Relaxed surfaces of Bi2CoTcO6 (C2/c)

Miller indices refer to the conventional cell with roughly a = 9.7 Å, b = 5.5 Å, c = 9.7 Å, beta = 108.0°. A slab's termination, or an adsorbate's site, needn't be the most stable one. Unless it was free, the lattice is the bulk crystal's, which may come from another functional.

A (111) slab (16 Bi, 8 Co, 48 O and 8 Tc atoms), relaxed in r2SCAN+U with the first 28 atoms held:
80
Lattice="11.1989 0 0 0.0714 11.3895 0 0 0 22.6811" pbc="T T F"
O 0.89 4.66 6.077
O 6.484 4.66 6.078
O 4.721 7.121 6.198
O 10.32 7.114 6.195
Bi 4.311 4.074 6.26
Bi 9.912 4.079 6.261
Bi 1.216 6.729 6.3
Bi 6.815 6.73 6.301
O 2.816 2.561 7.321
O 8.418 2.563 7.316
O 5.352 2.894 7.725
O 10.95 2.9 7.73
O 3.322 5.309 7.693
O 8.921 5.309 7.696
Co 1.491 3.994 7.949
Co 7.09 3.993 7.947
Tc 4.086 1.386 8.134
Tc 9.684 1.389 8.134
Tc 4.248 7.111 8.08
Tc 9.848 7.112 8.078
O 2.423 8.005 8.075
O 8.021 8.006 8.073
O 0.426 6.099 8.246
O 6.025 6.097 8.247
Co 1.424 9.916 8.324
Co 7.025 9.916 8.325
O 5.322 8.74 8.481
O 10.919 8.744 8.472
O 3.006 11.141 8.461
O 8.604 11.143 8.458
O 5.575 0.041 8.714
O 11.174 0.044 8.71
O 3.855 1.99 9.897
O 9.45 1.992 9.896
Bi 4.325 10.074 9.899
Bi 9.925 10.076 9.896
Bi 1.568 7.065 9.988
Bi 7.168 7.066 9.987
O 1.894 4.51 10.052
O 7.495 4.508 10.052
O 3.768 6.878 10.138
O 9.368 6.882 10.136
Bi 4.095 4.32 10.199
Bi 9.694 4.32 10.198
Bi 1.34 1.313 10.288
Bi 6.938 1.312 10.288
O 1.808 9.397 10.293
O 7.407 9.397 10.292
O 0.088 11.347 11.475
O 5.688 11.345 11.477
O 2.658 0.247 11.73
O 8.259 0.246 11.727
O 0.341 2.645 11.704
O 5.941 2.644 11.707
Co 4.239 1.47 11.863
Co 9.837 1.472 11.865
O 5.236 5.283 11.938
O 10.834 5.285 11.94
O 3.239 3.38 12.114
O 8.839 3.378 12.116
Tc 1.412 4.274 12.109
Tc 7.012 4.273 12.11
Tc 1.577 10.004 12.053
Tc 7.18 10.003 12.054
Co 4.173 7.395 12.241
Co 9.772 7.391 12.24
O 2.335 6.078 12.5
O 7.935 6.077 12.501
O 0.31 8.493 12.458
O 5.912 8.495 12.462
O 2.846 8.828 12.869
O 8.45 8.827 12.867
Bi 4.442 4.656 13.886
Bi 10.04 4.655 13.888
Bi 1.35 7.32 13.929
Bi 6.953 7.32 13.931
O 6.531 4.249 13.988
O 0.932 4.251 13.988
O 4.785 6.724 14.105
O 10.381 6.724 14.109
